Relaxed structures: P4/nmm SnO(001) on I-4 Cu2ZnSnS4(100)

4 cells of SnO(001) on 1 of Cu2ZnSnS4(100), with [110] along [010]; the film is strained by +0.5% and +0.3% in the plane and +0.3% along its normal. The learned potential PET-MAD placed the film on the substrate, for up to three pairs of terminations. DFT then relaxed up to 6 Å on each side of the interface, with the rest of the substrate held and the rest of the film rigid, and the same atoms of each slab alone.

The interface (18 Cu, 40 O, 36 S, 49 Sn and 9 Zn atoms), relaxed in r2SCAN+rVV10:
152
Lattice="5.3958 0 0 0 10.7689 0 0 0 60.48" pbc="T T F"
S 1.843 4.797 6.599
S 3.369 6.274 6.703
Sn 2.123 8.341 7.814
Zn 5.387 5.524 7.989
Cu 2.264 3.329 8.189
Cu 0.347 10.395 8.579
S 1.499 1.409 9.122
S 4.068 4.079 9.275
S 4.008 9.297 9.287
S 1.252 6.74 9.498
Cu 2.706 5.37 10.593
Zn 2.773 10.751 10.585
Sn 0.036 2.68 10.677
Cu 5.345 8.118 10.74
S 4.066 6.667 11.944
S 1.294 9.521 11.955
S 4.011 1.289 12.07
S 1.458 4.083 12.053
Cu 0 0 13.35
Cu 2.698 2.692 13.35
Zn 0 5.385 13.35
Sn 2.698 8.077 13.35
S 1.393 1.3 14.62
S 3.968 4.085 14.655
S 4.125 9.469 14.743
S 1.305 6.684 14.777
Zn 2.698 0 16.048
Sn 0 2.692 16.048
Cu 2.698 5.385 16.048
Cu 0 8.077 16.048
S 4.091 6.684 17.318
S 1.428 4.085 17.44
S 1.27 9.469 17.353
S 4.003 1.3 17.475
Cu 0 0 18.745
Cu 2.698 2.692 18.745
Zn 0 5.385 18.745
Sn 2.698 8.077 18.745
S 1.393 1.3 20.016
S 3.968 4.085 20.051
S 4.125 9.469 20.138
S 1.305 6.684 20.173
Zn 2.698 0 21.443
Sn 0 2.692 21.443
Cu 2.698 5.385 21.443
Cu 0 8.077 21.443
S 4.091 6.684 22.714
S 1.27 9.469 22.749
S 1.428 4.085 22.836
S 4.003 1.3 22.871
Cu 0 0 24.141
Cu 2.698 2.692 24.141
Zn 0 5.385 24.141
Sn 2.698 8.077 24.141
S 1.392 1.293 25.419
S 4.017 4.028 25.426
S 1.227 6.748 25.538
S 4.1 9.497 25.555
Cu 2.633 5.36 26.601
Sn 0.014 2.645 26.889
Cu 5.376 8.111 26.938
Zn 2.607 10.738 26.882
S 3.913 6.664 27.938
S 1.551 4.097 28.135
S 1.319 9.412 28.274
S 3.975 1.264 28.368
Zn 5.348 5.408 29.172
Cu 2.906 2.954 29.514
Sn 3.487 8.595 29.476
Cu 5.236 10.537 29.57
S 4.722 3.691 30.636
S 0.198 6.997 30.856
Sn 2.28 2.54 32.162
Sn 2.395 7.776 32.241
Sn 5.169 10.599 32.174
Sn 5.027 5.234 32.515
O 3.7 1.177 33.199
O 1.205 9.222 33.289
O 0.984 1.13 33.421
O 3.943 9.305 33.361
O 0.892 3.89 33.496
O 3.561 3.862 33.471
O 1.126 6.517 33.588
O 3.799 6.498 33.616
Sn 2.476 10.586 34.445
Sn 4.978 2.438 34.515
Sn 5.174 7.99 34.575
Sn 2.354 5.151 34.713
Sn 2.393 2.5 37.077
Sn 5.091 5.192 37.077
Sn 2.393 7.884 37.077
Sn 5.091 10.577 37.077
O 1.043 1.153 38.225
O 3.742 1.154 38.226
O 1.044 3.846 38.226
O 3.741 3.845 38.225
O 1.043 6.538 38.225
O 3.742 6.538 38.226
O 1.044 9.23 38.226
O 3.741 9.23 38.225
Sn 5.091 2.501 39.373
Sn 2.393 5.193 39.373
Sn 5.091 7.885 39.373
Sn 2.393 10.577 39.373
Sn 2.393 2.5 41.862
Sn 5.091 5.192 41.862
Sn 2.393 7.884 41.862
Sn 5.091 10.577 41.862
O 1.043 1.153 43.009
O 3.742 1.154 43.01
O 1.044 3.846 43.01
O 3.741 3.845 43.009
O 1.043 6.538 43.009
O 3.742 6.538 43.01
O 1.044 9.23 43.01
O 3.741 9.23 43.009
Sn 5.091 2.501 44.158
Sn 2.393 5.193 44.158
Sn 5.091 7.885 44.158
Sn 2.393 10.577 44.158
Sn 2.393 2.5 46.646
Sn 5.091 5.192 46.646
Sn 2.393 7.884 46.646
Sn 5.091 10.577 46.646
O 1.043 1.153 47.794
O 3.742 1.154 47.795
O 1.044 3.846 47.795
O 3.741 3.845 47.794
O 1.043 6.538 47.794
O 3.742 6.538 47.795
O 1.044 9.23 47.795
O 3.741 9.23 47.794
Sn 5.091 2.501 48.942
Sn 2.393 5.193 48.942
Sn 5.091 7.885 48.942
Sn 2.393 10.577 48.942
Sn 2.396 2.509 51.532
Sn 5.094 5.201 51.532
Sn 2.396 7.893 51.532
Sn 5.094 10.585 51.532
O 1.046 1.163 52.68
O 3.744 1.163 52.681
O 1.046 3.855 52.681
O 3.744 3.855 52.68
O 1.046 6.547 52.68
O 3.744 6.547 52.681
O 1.046 9.239 52.681
O 3.744 9.239 52.68
Sn 5.095 2.509 53.837
Sn 2.397 5.202 53.837
Sn 5.095 7.894 53.837
Sn 2.397 10.586 53.837

The strained slab of P4/nmm SnO(001) alone (40 O and 40 Sn atoms), relaxed in r2SCAN+rVV10:
80
Lattice="5.3958 0 0 0 10.7689 0 0 0 35.84" pbc="T T F"
Sn 2.369 2.504 7.093
Sn 5.067 5.195 7.093
Sn 2.371 7.888 7.092
Sn 5.069 10.58 7.093
O 1.018 1.157 8.25
O 3.716 1.157 8.248
O 1.016 3.849 8.25
O 3.715 3.848 8.248
O 1.02 6.541 8.247
O 1.021 9.233 8.249
O 3.719 9.233 8.249
O 3.717 6.541 8.251
Sn 5.065 2.503 9.398
Sn 2.369 5.195 9.398
Sn 5.069 7.887 9.399
Sn 2.37 10.58 9.398
Sn 2.366 2.495 11.988
Sn 5.064 5.187 11.988
Sn 2.366 7.879 11.988
Sn 5.064 10.572 11.988
O 1.016 1.148 13.136
O 3.715 1.149 13.137
O 1.017 3.841 13.137
O 3.714 3.84 13.136
O 1.016 6.532 13.136
O 3.715 6.533 13.137
O 1.017 9.225 13.137
O 3.714 9.225 13.136
Sn 5.064 2.495 14.284
Sn 2.366 5.188 14.284
Sn 5.064 7.88 14.284
Sn 2.366 10.572 14.284
Sn 2.366 2.495 16.773
Sn 5.064 5.187 16.773
Sn 2.366 7.879 16.773
Sn 5.064 10.572 16.773
O 1.016 1.148 17.92
O 3.715 1.149 17.921
O 1.017 3.841 17.921
O 3.714 3.84 17.92
O 1.016 6.532 17.92
O 3.715 6.533 17.921
O 1.017 9.225 17.921
O 3.714 9.225 17.92
Sn 5.064 2.495 19.069
Sn 2.366 5.188 19.069
Sn 5.064 7.88 19.069
Sn 2.366 10.572 19.069
Sn 2.366 2.495 21.557
Sn 5.064 5.187 21.557
Sn 2.366 7.879 21.557
Sn 5.064 10.572 21.557
O 1.016 1.148 22.705
O 3.715 1.149 22.706
O 1.017 3.841 22.706
O 3.714 3.84 22.705
O 1.016 6.532 22.705
O 3.715 6.533 22.706
O 1.017 9.225 22.706
O 3.714 9.225 22.705
Sn 5.064 2.495 23.853
Sn 2.366 5.188 23.853
Sn 5.064 7.88 23.853
Sn 2.366 10.572 23.853
Sn 2.37 2.504 26.442
Sn 5.068 5.196 26.442
Sn 2.37 7.888 26.442
Sn 5.068 10.58 26.442
O 1.019 1.157 27.591
O 3.717 1.157 27.592
O 1.02 3.85 27.592
O 3.717 3.85 27.591
O 1.019 6.542 27.591
O 3.717 6.542 27.592
O 1.02 9.234 27.592
O 3.717 9.234 27.591
Sn 5.068 2.504 28.748
Sn 2.37 5.197 28.748
Sn 5.068 7.889 28.748
Sn 2.37 10.581 28.748

The interface (18 Cu, 40 O, 36 S, 49 Sn and 9 Zn atoms), relaxed in r2SCAN+rVV10:
152
Lattice="5.3958 0 0 0 10.7689 0 0 0 61.44" pbc="T T F"
S 1.429 9.623 6.798
S 3.938 6.584 6.862
Sn 2.661 8.156 8.111
Cu 0.255 10.191 8.504
Zn 5.148 5.97 8.562
Cu 2.686 2.675 9.329
S 1.24 1.166 9.656
S 4.138 4.163 9.708
S 1.423 6.748 9.806
S 4.058 9.38 9.786
Cu 2.729 5.372 11.083
Cu 0.019 8.05 11.066
Zn 2.709 10.719 11.08
Sn 0.029 2.676 11.171
S 4.102 6.687 12.382
S 1.262 9.462 12.42
S 3.975 1.28 12.545
S 1.463 4.11 12.517
Cu 0 0 13.809
Cu 2.698 2.692 13.809
Zn 0 5.385 13.809
Sn 2.698 8.077 13.809
S 1.393 1.3 15.079
S 3.968 4.085 15.114
S 1.305 6.684 15.236
S 4.125 9.469 15.202
Zn 2.698 0 16.507
Sn 0 2.692 16.507
Cu 2.698 5.385 16.507
Cu 0 8.077 16.507
S 4.091 6.684 17.777
S 1.27 9.469 17.812
S 4.003 1.3 17.934
S 1.428 4.085 17.899
Cu 0 0 19.204
Cu 2.698 2.692 19.204
Zn 0 5.385 19.204
Sn 2.698 8.077 19.204
S 1.393 1.3 20.475
S 3.968 4.085 20.51
S 1.305 6.684 20.632
S 4.125 9.469 20.597
Zn 2.698 0 21.902
Sn 0 2.692 21.902
Cu 2.698 5.385 21.902
Cu 0 8.077 21.902
S 4.091 6.684 23.173
S 1.27 9.469 23.207
S 4.003 1.3 23.33
S 1.428 4.085 23.295
Cu 0 0 24.6
Cu 2.698 2.692 24.6
Zn 0 5.385 24.6
Sn 2.698 8.077 24.6
S 1.331 1.369 25.861
S 3.935 4.115 25.9
S 1.265 6.691 26.01
S 4.103 9.515 25.96
Zn 2.691 0.097 27.232
Sn 5.384 2.789 27.332
Cu 2.537 5.285 27.295
Cu 5.315 8.069 27.26
S 3.918 6.715 28.444
S 1.307 9.467 28.413
S 3.904 1.431 28.733
S 1.421 4.013 28.827
Cu 5.109 10.45 29.495
Zn 0.232 5.773 29.557
Sn 2.666 8.175 29.98
Cu 3.646 1.193 30.98
S 1.044 6.979 31.252
S 3.946 9.718 31.266
Sn 3.764 7.014 33.235
Sn 1.046 9.787 33.198
Sn 0.938 4.363 33.284
Sn 3.631 1.731 33.421
O 2.442 8.398 34.349
O 5.019 0.379 34.388
O 2.336 5.686 34.389
O 5.139 8.423 34.361
O 2.362 0.371 34.488
O 2.254 3.014 34.466
O 4.926 3.028 34.49
O 5.059 5.704 34.509
Sn 1.051 7.098 35.524
Sn 3.741 9.716 35.518
Sn 0.943 1.658 35.611
Sn 3.641 4.424 35.616
Sn 3.685 1.688 38.041
Sn 0.987 4.38 38.041
Sn 3.685 7.073 38.041
Sn 0.987 9.765 38.041
O 2.335 0.341 39.188
O 5.034 0.342 39.189
O 2.336 3.034 39.189
O 5.033 3.034 39.188
O 2.335 5.726 39.188
O 5.034 5.726 39.189
O 2.336 8.419 39.189
O 5.033 8.418 39.188
Sn 0.988 1.689 40.337
Sn 3.685 4.381 40.337
Sn 0.988 7.073 40.337
Sn 3.685 9.765 40.337
Sn 3.685 1.688 42.825
Sn 0.987 4.38 42.825
Sn 3.685 7.073 42.825
Sn 0.987 9.765 42.825
O 2.335 0.341 43.973
O 5.034 0.342 43.974
O 2.336 3.034 43.974
O 5.033 3.034 43.973
O 2.335 5.726 43.973
O 5.034 5.726 43.974
O 2.336 8.419 43.974
O 5.033 8.418 43.973
Sn 0.988 1.689 45.121
Sn 3.685 4.381 45.121
Sn 0.988 7.073 45.121
Sn 3.685 9.765 45.121
Sn 3.685 1.688 47.609
Sn 0.987 4.38 47.609
Sn 3.685 7.073 47.609
Sn 0.987 9.765 47.609
O 2.335 0.341 48.757
O 5.034 0.342 48.758
O 2.336 3.034 48.758
O 5.033 3.034 48.757
O 2.335 5.726 48.757
O 5.034 5.726 48.758
O 2.336 8.419 48.758
O 5.033 8.418 48.757
Sn 0.988 1.689 49.905
Sn 3.685 4.381 49.905
Sn 0.988 7.073 49.905
Sn 3.685 9.765 49.905
Sn 3.689 1.697 52.495
Sn 0.991 4.389 52.495
Sn 3.689 7.082 52.495
Sn 0.991 9.774 52.495
O 2.338 0.351 53.643
O 5.037 0.351 53.644
O 2.339 3.043 53.644
O 5.036 3.043 53.643
O 2.338 5.735 53.643
O 5.037 5.735 53.644
O 2.339 8.427 53.644
O 5.036 8.428 53.643
Sn 0.992 1.698 54.8
Sn 3.689 4.39 54.8
Sn 0.992 7.082 54.8
Sn 3.689 9.774 54.8
